Relaxed structures: Ca2Pt2Zn

In Ca2Pt2Zn, every Zn atom was replaced by Li, Ga, In or Hg. Each began in the structure of Ca2Pt2Zn, and the atoms and the lattice relaxed within its symmetry.

Ca2Pt2Zn (Immm), relaxed in vdW-DF3-opt2 (Quantum ESPRESSO):
{"group": "Immm", "cell": {"a": 4.223, "b": 5.687, "c": 8.583}, "sites": [["Ca", "4i", 0, 0, 0.3013], ["Pt", "4g", 0, 0.2605, 0], ["Zn", "2b", 0, 0.5, 0.5]]}

Ca2Pt2Zn (Immm), relaxed in r2SCAN+SOC (our DFT code):
{"group": "Immm", "cell": {"a": 4.217, "b": 5.662, "c": 8.703}, "sites": [["Ca", "4i", 0, 0, 0.3026], ["Pt", "4g", 0, 0.2588, 0], ["Zn", "2b", 0, 0.5, 0.5]]}

Ca2Pt2Zn (Immm), relaxed in HISS+SOC (our DFT code):
{"group": "Immm", "cell": {"a": 4.233, "b": 5.691, "c": 8.734}, "sites": [["Ca", "4i", 0, 0, 0.3032], ["Pt", "4g", 0, 0.2574, 0], ["Zn", "2b", 0, 0.5, 0.5]]}

Ca2Pt2Li (Immm), relaxed in PBEsol (our DFT code):
{"group": "Immm", "cell": {"a": 4.226, "b": 5.601, "c": 8.573}, "sites": [["Ca", "4i", 0, 0, 0.3019], ["Li", "2b", 0, 0.5, 0.5], ["Pt", "4g", 0, 0.2586, 0]]}

Ca2Pt2Li (Immm), relaxed in r2SCAN+SOC (our DFT code):
{"group": "Immm", "cell": {"a": 4.26, "b": 5.62, "c": 8.644}, "sites": [["Ca", "4i", 0, 0, 0.3024], ["Li", "2b", 0, 0.5, 0.5], ["Pt", "4g", 0, 0.2584, 0]]}

Ca2Pt2Li (Immm), relaxed in HISS+SOC (our DFT code):
{"group": "Immm", "cell": {"a": 4.263, "b": 5.653, "c": 8.688}, "sites": [["Ca", "4i", 0, 0, 0.3026], ["Li", "2b", 0, 0.5, 0.5], ["Pt", "4g", 0, 0.2578, 0]]}

Ca2Pt2Ga (Immm), relaxed in PBEsol (our DFT code):
{"group": "Immm", "cell": {"a": 4.182, "b": 5.617, "c": 8.8}, "sites": [["Ca", "4i", 0, 0, 0.3032], ["Ga", "2b", 0, 0.5, 0.5], ["Pt", "4g", 0, 0.2566, 0]]}

Ca2Pt2Ga (Immm), relaxed in r2SCAN+SOC (our DFT code):
{"group": "Immm", "cell": {"a": 4.195, "b": 5.638, "c": 8.903}, "sites": [["Ca", "4i", 0, 0, 0.3045], ["Ga", "2b", 0, 0.5, 0.5], ["Pt", "4g", 0, 0.2548, 0]]}

Ca2Pt2Ga (Immm), relaxed in HISS+SOC (our DFT code):
{"group": "Immm", "cell": {"a": 4.179, "b": 5.657, "c": 8.988}, "sites": [["Ca", "4i", 0, 0, 0.3061], ["Ga", "2b", 0, 0.5, 0.5], ["Pt", "4g", 0, 0.2517, 0]]}

Ca2Pt2In (Immm), relaxed in PBEsol (our DFT code):
{"group": "Immm", "cell": {"a": 4.429, "b": 5.779, "c": 8.604}, "sites": [["Ca", "4i", 0, 0, 0.3008], ["In", "2b", 0, 0.5, 0.5], ["Pt", "4g", 0, 0.269, 0]]}

Ca2Pt2In (Immm), relaxed in r2SCAN+SOC (our DFT code):
{"group": "Immm", "cell": {"a": 4.442, "b": 5.808, "c": 8.715}, "sites": [["Ca", "4i", 0, 0, 0.3013], ["In", "2b", 0, 0.5, 0.5], ["Pt", "4g", 0, 0.2688, 0]]}

Ca2Pt2In (Immm), relaxed in HISS+SOC (our DFT code):
{"group": "Immm", "cell": {"a": 4.446, "b": 5.803, "c": 8.766}, "sites": [["Ca", "4i", 0, 0, 0.3029], ["In", "2b", 0, 0.5, 0.5], ["Pt", "4g", 0, 0.2645, 0]]}

Ca2Pt2Hg (Immm), relaxed in PBEsol (our DFT code):
{"group": "Immm", "cell": {"a": 4.481, "b": 5.791, "c": 8.381}, "sites": [["Ca", "4i", 0, 0, 0.2989], ["Hg", "2b", 0, 0.5, 0.5], ["Pt", "4g", 0, 0.2742, 0]]}

Ca2Pt2Hg (Immm), relaxed in vdW-DF3-opt2 (Quantum ESPRESSO):
{"group": "Immm", "cell": {"a": 4.496, "b": 5.895, "c": 8.317}, "sites": [["Ca", "4i", 0, 0, 0.2981], ["Hg", "2b", 0, 0.5, 0.5], ["Pt", "4g", 0, 0.2771, 0]]}

Ca2Pt2Hg (Immm), relaxed in r2SCAN+SOC (our DFT code):
{"group": "Immm", "cell": {"a": 4.479, "b": 5.844, "c": 8.46}, "sites": [["Ca", "4i", 0, 0, 0.2985], ["Hg", "2b", 0, 0.5, 0.5], ["Pt", "4g", 0, 0.2759, 0]]}

Ca2Pt2Hg (Immm), relaxed in HSE06 (our DFT code):
{"group": "Immm", "cell": {"a": 4.502, "b": 5.891, "c": 8.497}, "sites": [["Ca", "4i", 0, 0, 0.2989], ["Hg", "2b", 0, 0.5, 0.5], ["Pt", "4g", 0, 0.2749, 0]]}

Ca2Pt2Hg (Immm), relaxed in HISS+SOC (our DFT code):
{"group": "Immm", "cell": {"a": 4.495, "b": 5.832, "c": 8.523}, "sites": [["Ca", "4i", 0, 0, 0.2997], ["Hg", "2b", 0, 0.5, 0.5], ["Pt", "4g", 0, 0.2723, 0]]}

Ca2Pt2Hg (Immm), held on the lattice of Ca2Pt2Zn, relaxed in r2SCAN (our DFT code):
{"group": "Immm", "cell": {"a": 4.219, "b": 5.688, "c": 8.689}, "sites": [["Ca", "4i", 0, 0, 0.2982], ["Hg", "2b", 0, 0.5, 0.5], ["Pt", "4g", 0, 0.2771, 0]]}

Ca2Pt2Hg (Immm), held on the lattice of Ca2Pt2Zn, relaxed in PBEsol (our DFT code):
{"group": "Immm", "cell": {"a": 4.205, "b": 5.627, "c": 8.632}, "sites": [["Ca", "4i", 0, 0, 0.298], ["Hg", "2b", 0, 0.5, 0.5], ["Pt", "4g", 0, 0.276, 0]]}

Ca2Pt2Hg (Immm), held on the lattice of Ca2Pt2Zn, relaxed in r2SCAN+SOC (our DFT code):
{"group": "Immm", "cell": {"a": 4.217, "b": 5.662, "c": 8.703}, "sites": [["Ca", "4i", 0, 0, 0.298], ["Hg", "2b", 0, 0.5, 0.5], ["Pt", "4g", 0, 0.2767, 0]]}

Ca2Pt2Hg (Immm), held on the lattice of Ca2Pt2Zn, relaxed in HISS+SOC (our DFT code):
{"group": "Immm", "cell": {"a": 4.233, "b": 5.691, "c": 8.734}, "sites": [["Ca", "4i", 0, 0, 0.2992], ["Hg", "2b", 0, 0.5, 0.5], ["Pt", "4g", 0, 0.275, 0]]}
